Relaxed structures from a DFT study of one Rh atom on free-standing monolayer 1H-MoS2 with a vacancy of one Mo and all its six S neighbours

They can include metastable forms and reference structures, such as a clean host or a free molecule. Learned potentials proposed many of the starting structures, and made any amorphous part.

A slab (Mo26RhS48, net moment 1 μB), relaxed in r2SCAN+rVV10:
75
Lattice="14.2758 8.2421 0 -14.2758 8.2421 0 0 0 17" pbc="T T F"
S -3.007 1.8 6.941
S -1.561 4.487 6.943
S -0.009 7.314 6.949
S 3.106 12.892 6.941
S 0.031 13 6.932
S 2.91 1.709 6.975
S 1.529 4.468 6.951
S 4.727 4.54 6.958
S -7.959 4.597 6.951
S -4.759 4.569 6.953
S 7.967 4.61 6.957
S -6.382 7.345 6.952
S -3.177 7.323 6.952
S 3.159 7.306 6.952
S 6.367 7.329 6.952
S -9.654 7.356 6.953
S 9.656 7.39 6.96
S -7.997 10.085 6.959
S -4.757 10.106 6.951
S -1.577 10.114 6.953
S 1.567 10.103 6.951
S 4.748 10.085 6.952
S 7.96 10.081 6.951
S -3.057 12.928 6.964
Mo -4.715 2.739 8.5
Mo -1.411 2.708 8.5
Mo 1.348 2.684 8.5
Mo 4.652 2.705 8.5
Mo -6.362 5.503 8.501
Mo -3.171 5.471 8.5
Mo -0.016 5.458 8.5
Mo 3.144 5.454 8.5
Mo 6.347 5.489 8.5
Mo 9.593 5.554 8.5
Rh 13.699 7.955 8.5
Mo -11.289 8.118 8.5
Mo 1.573 8.248 8.5
Mo 4.756 8.239 8.5
Mo -7.995 8.251 8.5
Mo -4.773 8.259 8.5
Mo -1.586 8.256 8.5
Mo 7.977 8.259 8.5
Mo 11.291 8.292 8.5
Mo -6.36 11.008 8.5
Mo -3.149 11.036 8.5
Mo 3.15 11.018 8.5
Mo 6.347 10.998 8.501
Mo 0 11.061 8.5
Mo 4.703 13.763 8.5
Mo -1.457 13.9 8.5
Mo 1.617 13.884 8.5
S 2.91 1.709 10.025
S 1.529 4.468 10.05
S 4.727 4.54 10.042
S -4.759 4.569 10.048
S 7.968 4.611 10.043
S -6.382 7.345 10.049
S -3.177 7.323 10.049
S 3.159 7.305 10.049
S 6.367 7.328 10.048
S -9.654 7.356 10.047
S 9.657 7.39 10.041
S -7.997 10.085 10.042
S -4.757 10.106 10.049
S -1.577 10.114 10.047
S 1.566 10.103 10.05
S 4.748 10.085 10.049
S -3.057 12.928 10.036
S -3.007 1.799 10.059
S -1.561 4.487 10.057
S -7.959 4.597 10.051
S -0.009 7.314 10.051
S 7.961 10.08 10.05
S 3.106 12.893 10.059
S 0.031 13.001 10.068

A slab (Mo26RhS48, net moment 3 μB), relaxed in r2SCAN+rVV10:
75
Lattice="14.2758 8.2421 0 -14.2758 8.2421 0 0 0 17" pbc="T T F"
S -3.04 1.771 6.932
S -1.595 4.488 6.941
S 6.292 12.822 6.949
S 3.067 12.892 6.943
S 0.017 12.983 6.941
S 1.506 4.448 6.953
S -4.781 4.55 6.951
S 4.697 4.519 6.958
S 7.938 4.597 6.957
S -9.679 7.335 6.951
S -6.407 7.328 6.952
S -3.206 7.314 6.952
S -0.037 7.296 6.95
S 3.132 7.288 6.952
S 6.335 7.314 6.951
S 9.629 7.375 6.964
S -11.378 9.91 6.975
S -8.018 10.069 6.958
S -4.784 10.094 6.952
S -1.603 10.099 6.95
S 1.54 10.081 6.953
S 4.715 10.074 6.952
S 7.932 10.065 6.953
S -3.085 12.913 6.96
Mo -1.482 2.703 8.5
Mo 1.348 2.651 8.5
Mo 4.631 2.679 8.5
Mo -0.043 5.436 8.5
Mo 3.11 5.437 8.5
Mo -6.384 5.483 8.5
Mo -3.197 5.463 8.5
Mo 6.315 5.475 8.5
Mo 9.568 5.534 8.5
Mo -11.314 8.07 8.501
Mo -8.018 8.241 8.5
Mo -4.8 8.245 8.5
Mo -1.615 8.242 8.5
Mo 1.547 8.226 8.5
Mo 4.728 8.224 8.5
Mo 7.944 8.242 8.5
Mo 11.271 8.276 8.5
Mo -6.387 10.997 8.5
Mo -3.173 11.024 8.5
Mo -0.024 11.034 8.5
Mo 3.114 11.006 8.5
Mo 6.319 10.985 8.5
Mo 9.541 10.957 8.5
Mo 4.681 13.744 8.5
Mo -1.488 13.877 8.5
Mo 1.601 13.911 8.5
Rh -0.576 16.13 8.5
S 1.506 4.448 10.047
S -4.781 4.55 10.049
S 4.697 4.519 10.042
S 7.939 4.598 10.043
S -9.679 7.335 10.05
S -6.407 7.328 10.049
S -3.206 7.314 10.048
S 3.132 7.288 10.049
S 6.335 7.314 10.049
S 9.629 7.375 10.036
S -11.378 9.91 10.026
S -8.018 10.069 10.042
S -4.783 10.094 10.048
S -1.603 10.099 10.05
S 1.54 10.081 10.047
S 4.715 10.074 10.048
S 7.932 10.065 10.047
S -3.085 12.913 10.04
S -3.04 1.771 10.068
S -1.595 4.488 10.059
S -0.037 7.296 10.05
S 6.292 12.822 10.051
S 3.067 12.892 10.057
S 0.017 12.983 10.059

A slab (Mo26RhS48, net moment 3 μB), relaxed in r2SCAN+rVV10:
75
Lattice="14.2758 8.2421 0 -14.2758 8.2421 0 0 0 17" pbc="T T F"
S -9.622 7.342 6.943
S 9.6 7.34 6.941
S -11.226 9.938 6.941
S 11.231 9.949 6.932
S 6.326 12.827 6.949
S -1.564 4.418 6.964
S 1.559 4.418 6.96
S -4.741 4.543 6.953
S 4.737 4.542 6.95
S -6.358 7.324 6.952
S -3.158 7.301 6.951
S -0.003 7.271 6.957
S 3.151 7.298 6.952
S 6.347 7.322 6.952
S -7.951 10.071 6.953
S -4.737 10.088 6.952
S -1.556 10.117 6.958
S 1.556 10.112 6.958
S 4.735 10.087 6.952
S 7.954 10.068 6.951
S -6.328 12.828 6.95
S -3.091 12.916 6.953
S 3.093 12.918 6.951
S 0.013 13.101 6.975
Rh 0.027 0.636 8.5
Mo -1.523 2.546 8.5
Mo 1.523 2.552 8.5
Mo -3.157 5.444 8.5
Mo 0 5.392 8.5
Mo 3.151 5.438 8.5
Mo -9.554 5.519 8.5
Mo -6.345 5.48 8.5
Mo 6.339 5.48 8.5
Mo 9.555 5.522 8.5
Mo -11.238 8.103 8.5
Mo 11.203 8.135 8.5
Mo -7.965 8.245 8.5
Mo -4.75 8.238 8.5
Mo -1.575 8.238 8.5
Mo 1.567 8.235 8.5
Mo 4.744 8.237 8.5
Mo 7.955 8.239 8.5
Mo -9.559 10.948 8.5
Mo 9.566 10.946 8.5
Mo -6.341 10.992 8.5
Mo -3.145 11.032 8.5
Mo 3.139 11.026 8.5
Mo 6.344 10.989 8.5
Mo 0.004 11.094 8.5
Mo -1.614 13.951 8.5
Mo 1.639 13.965 8.5
S -1.564 4.418 10.036
S 1.559 4.418 10.04
S -4.741 4.543 10.047
S 4.737 4.542 10.05
S -6.358 7.324 10.048
S -3.158 7.301 10.049
S -0.003 7.271 10.043
S 3.151 7.298 10.048
S 6.347 7.322 10.048
S -7.951 10.071 10.047
S -4.737 10.088 10.049
S -1.556 10.117 10.042
S 1.556 10.112 10.042
S 4.735 10.087 10.048
S 7.954 10.068 10.049
S -3.091 12.916 10.047
S 3.093 12.917 10.05
S 0.013 13.101 10.026
S -9.622 7.342 10.057
S 9.6 7.34 10.059
S -11.226 9.938 10.059
S 11.231 9.949 10.068
S -6.328 12.828 10.05
S 6.326 12.827 10.051

A slab (Mo26RhS48, net moment 3 μB), relaxed in r2SCAN+rVV10:
75
Lattice="14.2758 8.2421 0 -14.2758 8.2421 0 0 0 17" pbc="T T F"
S 1.559 4.471 6.922
S 4.799 4.587 6.9
S 7.999 4.619 6.937
S -9.627 7.357 6.923
S 6.383 7.37 6.946
S 9.619 7.39 6.936
S -7.905 10.106 6.9
S -4.703 10.086 6.946
S -3.067 12.878 6.936
S -3.006 1.809 6.965
S 3.099 1.791 6.975
S -1.502 4.47 6.984
S -7.95 4.629 6.993
S -4.72 4.577 6.987
S -6.335 7.344 6.956
S -3.124 7.301 6.982
S 0.034 7.287 6.993
S 3.192 7.328 6.956
S -1.529 10.086 6.976
S 1.604 10.11 6.987
S 4.76 10.129 6.982
S 7.969 10.118 6.976
S 3.12 12.949 6.984
S 0.063 12.976 6.965
Mo 4.778 2.759 8.421
Rh 13.555 7.826 8.363
Mo -1.4 2.709 8.535
Mo 1.563 2.711 8.505
Mo -4.699 2.753 8.536
Mo 0.05 5.42 8.543
Mo 3.2 5.445 8.475
Mo -6.329 5.523 8.526
Mo -3.116 5.459 8.542
Mo 6.385 5.517 8.481
Mo 9.605 5.546 8.484
Mo -9.558 5.577 8.543
Mo -11.147 8.244 8.506
Mo -1.544 8.236 8.534
Mo 1.618 8.242 8.527
Mo -7.961 8.292 8.474
Mo -4.732 8.254 8.51
Mo 4.781 8.26 8.511
Mo 7.976 8.276 8.508
Mo 11.195 8.274 8.485
Mo -6.306 11.014 8.481
Mo -3.122 11.012 8.509
Mo 0.034 11.038 8.537
Mo 6.361 11.03 8.534
Mo 3.169 11.057 8.542
Mo -1.513 13.8 8.486
Mo 1.645 13.917 8.536
S 0.979 0.566 9.414
S 4.78 4.534 10.014
S 7.994 4.616 10.026
S -6.362 7.377 10.05
S -7.96 10.116 10.014
S -3.014 1.798 10.067
S 1.677 4.407 10.061
S -1.504 4.481 10.099
S -7.936 4.636 10.084
S -4.729 4.583 10.082
S -3.144 7.319 10.076
S 0.046 7.294 10.084
S 3.207 7.288 10.05
S 6.382 7.339 10.053
S 9.633 7.375 10.051
S -9.622 7.492 10.061
S -4.729 10.1 10.053
S -1.549 10.097 10.073
S 1.604 10.098 10.082
S 4.767 10.103 10.076
S 7.97 10.095 10.072
S -3.073 12.897 10.051
S 3.129 12.942 10.1
S 0.05 12.975 10.069

A slab (Mo26RhS48, net moment 1 μB), relaxed in r2SCAN+rVV10:
75
Lattice="14.2758 8.2421 0 -14.2758 8.2421 0 0 0 17" pbc="T T F"
S -2.986 1.723 6.952
S 2.985 1.723 6.952
S -1.546 4.429 6.964
S 1.545 4.429 6.964
S -4.741 4.544 6.954
S 4.74 4.544 6.954
S -7.964 4.598 6.954
S 7.963 4.598 6.954
S -6.372 7.33 6.954
S -3.163 7.301 6.954
S -0.001 7.289 6.953
S 3.162 7.301 6.954
S 6.371 7.33 6.954
S -9.668 7.366 6.964
S 9.667 7.366 6.965
S -7.971 10.075 6.954
S -4.742 10.095 6.954
S -1.566 10.107 6.954
S 1.565 10.107 6.954
S 4.741 10.095 6.954
S 7.969 10.075 6.954
S -3.064 12.931 6.965
S 3.062 12.931 6.965
S -0.001 13.037 6.952
Rh -0.002 0.004 8.503
Mo -1.428 2.587 8.5
Mo 1.426 2.586 8.5
Mo -4.69 2.707 8.5
Mo 4.689 2.707 8.5
Mo -3.154 5.441 8.5
Mo -0.001 5.42 8.5
Mo 3.152 5.441 8.5
Mo -9.583 5.532 8.5
Mo -6.352 5.486 8.5
Mo 6.35 5.486 8.5
Mo 9.581 5.532 8.5
Mo -11.323 8.184 8.5
Mo -4.759 8.242 8.5
Mo -1.576 8.241 8.5
Mo 1.575 8.241 8.5
Mo 4.758 8.242 8.5
Mo 11.322 8.184 8.5
Mo -7.988 8.252 8.5
Mo 7.986 8.252 8.5
Mo -6.35 10.999 8.5
Mo -3.136 11.033 8.5
Mo 3.135 11.033 8.5
Mo 6.348 10.999 8.5
Mo -0.001 11.069 8.5
Mo -1.528 13.955 8.5
Mo 1.526 13.956 8.5
S -2.986 1.723 10.048
S 2.984 1.723 10.048
S -1.546 4.429 10.035
S 1.545 4.429 10.035
S -4.741 4.544 10.046
S 4.74 4.544 10.046
S -7.964 4.598 10.046
S 7.963 4.598 10.047
S -6.372 7.33 10.046
S -3.163 7.301 10.046
S -0.001 7.289 10.046
S 3.162 7.301 10.046
S 6.371 7.33 10.046
S -9.668 7.366 10.035
S 9.667 7.366 10.035
S -7.971 10.075 10.046
S -4.742 10.094 10.046
S -1.566 10.106 10.047
S 1.565 10.106 10.047
S 4.741 10.095 10.046
S 7.969 10.075 10.046
S -3.064 12.931 10.036
S 3.062 12.931 10.036
S -0.001 13.037 10.048

A slab (Mo26RhS48, net moment 3 μB), relaxed in r2SCAN+rVV10:
75
Lattice="14.2758 8.2421 0 -14.2758 8.2421 0 0 0 17" pbc="T T F"
S -1.227 0.718 6.891
S 2.941 1.796 6.935
S -4.871 4.616 6.926
S 1.505 4.561 6.916
S -6.461 7.392 6.947
S 3.128 7.352 6.948
S -8.014 10.137 6.948
S -4.809 10.105 6.948
S 1.503 10.1 6.945
S 4.658 10.135 6.947
S 7.861 10.157 6.929
S -3.167 12.9 6.928
S -0.073 12.972 6.932
S -1.631 4.286 6.984
S 4.719 4.608 6.96
S -8.069 4.659 6.957
S 7.944 4.671 6.958
S -3.239 7.271 6.967
S -0.075 7.286 6.955
S -9.747 7.426 6.965
S 6.373 7.41 6.97
S 9.771 7.526 6.986
S -1.637 10.085 6.956
S 2.984 12.951 6.956
Mo -0.964 2.507 8.501
Mo 1.399 2.811 8.5
Mo 4.661 2.767 8.5
Mo -4.936 2.866 8.5
Mo -3.274 5.382 8.5
Mo -0.075 5.423 8.5
Mo 3.124 5.516 8.5
Mo -6.456 5.565 8.5
Mo 6.333 5.554 8.5
Mo 9.568 5.605 8.5
Mo 11.644 7.874 8.5
Mo -1.649 8.225 8.5
Mo -11.385 8.27 8.5
Mo -8.059 8.314 8.5
Mo -4.835 8.258 8.5
Mo 1.517 8.25 8.5
Mo 4.716 8.297 8.5
Mo 7.996 8.387 8.5
Mo -6.39 11.049 8.5
Mo -3.215 11.021 8.5
Mo -0.06 11.032 8.5
Mo 6.239 11.049 8.5
Mo 3.058 11.053 8.5
Mo -1.663 13.839 8.5
Mo 4.591 13.828 8.5
Mo 1.424 13.909 8.5
Rh 0.282 16.239 8.499
S -1.631 4.286 10.017
S 4.719 4.608 10.04
S -8.069 4.659 10.042
S 7.943 4.671 10.041
S -3.239 7.271 10.033
S -0.075 7.286 10.045
S -9.748 7.426 10.034
S 6.372 7.41 10.03
S 9.771 7.526 10.014
S -1.637 10.085 10.043
S 2.984 12.951 10.044
S -1.224 0.715 10.109
S 2.941 1.796 10.064
S -4.871 4.616 10.074
S 1.506 4.561 10.083
S -6.461 7.392 10.052
S 3.127 7.352 10.052
S -8.014 10.137 10.051
S -4.809 10.105 10.051
S 1.503 10.1 10.055
S 4.657 10.135 10.052
S 7.861 10.157 10.071
S -3.167 12.9 10.072
S -0.073 12.973 10.068

A slab (Mo26RhS48, net moment 3 μB), relaxed in r2SCAN+rVV10:
75
Lattice="14.2758 8.2421 0 -14.2758 8.2421 0 0 0 17" pbc="T T F"
S 3.001 1.79 6.941
S 1.554 4.477 6.943
S 0.002 7.304 6.949
S -6.323 12.829 6.949
S -3.113 12.883 6.941
S -0.038 12.99 6.932
S -2.916 1.7 6.975
S -4.734 4.53 6.958
S -1.535 4.459 6.95
S 4.752 4.559 6.952
S -6.373 7.319 6.952
S -3.166 7.296 6.952
S 3.171 7.313 6.951
S 6.375 7.335 6.951
S 9.648 7.346 6.952
S -9.663 7.381 6.96
S -7.967 10.071 6.95
S -4.754 10.075 6.951
S -1.573 10.094 6.951
S 1.57 10.104 6.953
S 4.751 10.096 6.95
S 7.991 10.076 6.958
S 6.302 12.843 6.957
S 3.05 12.918 6.965
Mo -4.659 2.695 8.5
Mo -1.355 2.675 8.5
Mo 1.405 2.698 8.5
Mo 4.709 2.729 8.5
Mo -3.151 5.445 8.5
Mo 0.01 5.448 8.5
Mo -9.6 5.544 8.5
Mo -6.354 5.479 8.5
Mo 3.164 5.461 8.5
Mo 6.355 5.494 8.5
Rh -13.704 7.946 8.5
Mo 11.282 8.108 8.499
Mo -7.984 8.249 8.5
Mo -4.763 8.229 8.5
Mo -1.58 8.239 8.5
Mo 1.58 8.246 8.5
Mo 4.766 8.249 8.499
Mo 7.989 8.242 8.499
Mo -11.297 8.282 8.5
Mo -6.353 10.989 8.5
Mo -3.156 11.008 8.5
Mo 3.143 11.026 8.5
Mo 6.354 10.998 8.5
Mo -0.007 11.051 8.5
Mo -4.71 13.753 8.5
Mo -1.623 13.874 8.5
Mo 1.45 13.89 8.5
S -2.916 1.699 10.025
S -4.734 4.53 10.042
S -1.535 4.459 10.049
S 4.753 4.56 10.047
S -6.373 7.319 10.048
S -3.166 7.296 10.048
S 3.171 7.314 10.048
S 6.375 7.335 10.048
S 9.647 7.346 10.046
S -9.664 7.38 10.041
S -7.967 10.071 10.05
S -4.754 10.075 10.048
S -1.573 10.094 10.049
S 1.57 10.104 10.047
S 4.751 10.096 10.049
S 7.991 10.075 10.041
S -6.323 12.829 10.049
S 6.302 12.843 10.043
S 3.051 12.918 10.036
S 3.001 1.79 10.059
S 1.555 4.478 10.057
S 0.003 7.305 10.051
S -3.113 12.883 10.059
S -0.038 12.99 10.068

A slab (Mo26RhS48, net moment 1 μB), relaxed in r2SCAN+rVV10:
75
Lattice="14.2758 8.2421 0 -14.2758 8.2421 0 0 0 17" pbc="T T F"
S 2.998 1.791 6.941
S 1.552 4.478 6.943
S 0 7.305 6.948
S -7.969 10.072 6.949
S -1.575 10.095 6.95
S 4.748 10.098 6.95
S -6.325 12.831 6.949
S -3.115 12.884 6.941
S -0.04 12.992 6.932
S -2.918 1.7 6.975
S -4.736 4.531 6.957
S -1.537 4.459 6.95
S 4.75 4.561 6.951
S -6.376 7.32 6.951
S -3.168 7.296 6.951
S 3.169 7.314 6.951
S 6.373 7.336 6.95
S 9.646 7.347 6.953
S -9.666 7.381 6.959
S -4.756 10.076 6.95
S 1.568 10.105 6.952
S 7.989 10.076 6.957
S 6.299 12.844 6.956
S 3.048 12.92 6.965
Mo -4.661 2.696 8.499
Mo -1.357 2.676 8.5
Mo 1.402 2.699 8.5
Mo 4.707 2.73 8.498
Mo -3.153 5.446 8.499
Mo 0.007 5.449 8.5
Mo -9.602 5.545 8.5
Mo -6.356 5.48 8.499
Mo 3.162 5.462 8.499
Mo 6.353 5.495 8.499
Rh -13.706 7.947 8.498
Mo 11.28 8.109 8.5
Mo -7.986 8.25 8.499
Mo -4.765 8.23 8.498
Mo -1.582 8.24 8.499
Mo 1.578 8.247 8.499
Mo 7.987 8.243 8.499
Mo -11.299 8.283 8.5
Mo 4.764 8.25 8.498
Mo -6.356 10.99 8.498
Mo -3.159 11.009 8.499
Mo 3.14 11.027 8.499
Mo 6.351 11 8.499
Mo -0.009 11.052 8.499
Mo -4.712 13.754 8.5
Mo -1.626 13.875 8.501
Mo 1.447 13.891 8.501
S -2.919 1.701 10.025
S -4.736 4.531 10.041
S -1.538 4.46 10.049
S 4.751 4.561 10.046
S -6.375 7.32 10.047
S -3.168 7.297 10.047
S 3.169 7.315 10.047
S 6.373 7.336 10.047
S 9.645 7.348 10.047
S -9.665 7.382 10.04
S -7.969 10.072 10.048
S -4.757 10.076 10.047
S -1.575 10.095 10.048
S 1.568 10.105 10.046
S 4.749 10.097 10.048
S 7.988 10.077 10.041
S -6.326 12.83 10.049
S 6.3 12.844 10.042
S 3.049 12.919 10.035
S 2.999 1.791 10.059
S 1.553 4.478 10.057
S 0 7.306 10.05
S -3.115 12.883 10.059
S -0.04 12.991 10.068

A slab (Mo26S48), relaxed in r2SCAN+rVV10:
74
Lattice="14.2758 8.2421 0 -14.2758 8.2421 0 0 0 17" pbc="T T F"
S 1.604 4.534 6.897
S 4.811 4.591 6.913
S -9.661 7.355 6.943
S -11.15 9.997 6.943
S -7.918 10.098 6.925
S -2.919 1.698 7.035
S -1.481 4.429 7.017
S -7.912 4.615 7.001
S -4.682 4.551 7.012
S -6.345 7.338 6.987
S -3.118 7.296 7.007
S 0.034 7.303 6.999
S 9.633 7.344 6.979
S 3.208 7.367 6.964
S 6.407 7.364 6.978
S -4.708 10.081 6.982
S -1.52 10.12 7
S 1.595 10.147 6.992
S 4.791 10.133 6.993
S 8.025 10.102 7.01
S -6.295 12.836 6.97
S -3.1 12.886 6.965
S 3.155 12.936 6.968
S 0.027 13.104 7.003
Mo 1.62 2.751 8.423
Mo 4.742 2.765 8.424
Mo 0.073 5.425 8.541
Mo -6.309 5.506 8.547
Mo 3.217 5.479 8.474
Mo 6.38 5.507 8.513
Mo -9.534 5.557 8.544
Mo 11.221 8.097 8.544
Mo -11.27 8.157 8.47
Mo -4.733 8.245 8.538
Mo -7.997 8.289 8.496
Mo -1.536 8.251 8.548
Mo 1.617 8.269 8.53
Mo 4.8 8.275 8.527
Mo 8.007 8.256 8.541
Mo -6.325 10.997 8.515
Mo -3.124 11.026 8.535
Mo 6.394 11.025 8.55
Mo 0.038 11.107 8.536
Mo 3.184 11.064 8.537
Mo -4.703 13.753 8.532
Mo -1.65 13.901 8.515
Mo 1.709 13.963 8.505
Mo -1.327 2.625 8.566
Mo -4.63 2.719 8.558
Mo -3.086 5.441 8.557
S 0.454 0.767 8.775
S 1.706 4.413 10.044
S 4.759 4.537 10.03
S -9.711 7.477 10.042
S -8.005 10.108 10.029
S -1.468 4.438 10.094
S -7.915 4.627 10.099
S -4.691 4.557 10.099
S -3.127 7.311 10.09
S 0.057 7.301 10.088
S 3.211 7.317 10.056
S 6.392 7.341 10.077
S 9.628 7.331 10.103
S -6.379 7.368 10.067
S 11.334 9.937 10.079
S -4.727 10.091 10.079
S -1.521 10.131 10.08
S 1.599 10.142 10.078
S 4.78 10.118 10.086
S 8.017 10.092 10.09
S -6.315 12.826 10.073
S -3.086 12.897 10.093
S 3.136 12.949 10.091
S 0.045 13.128 10.051
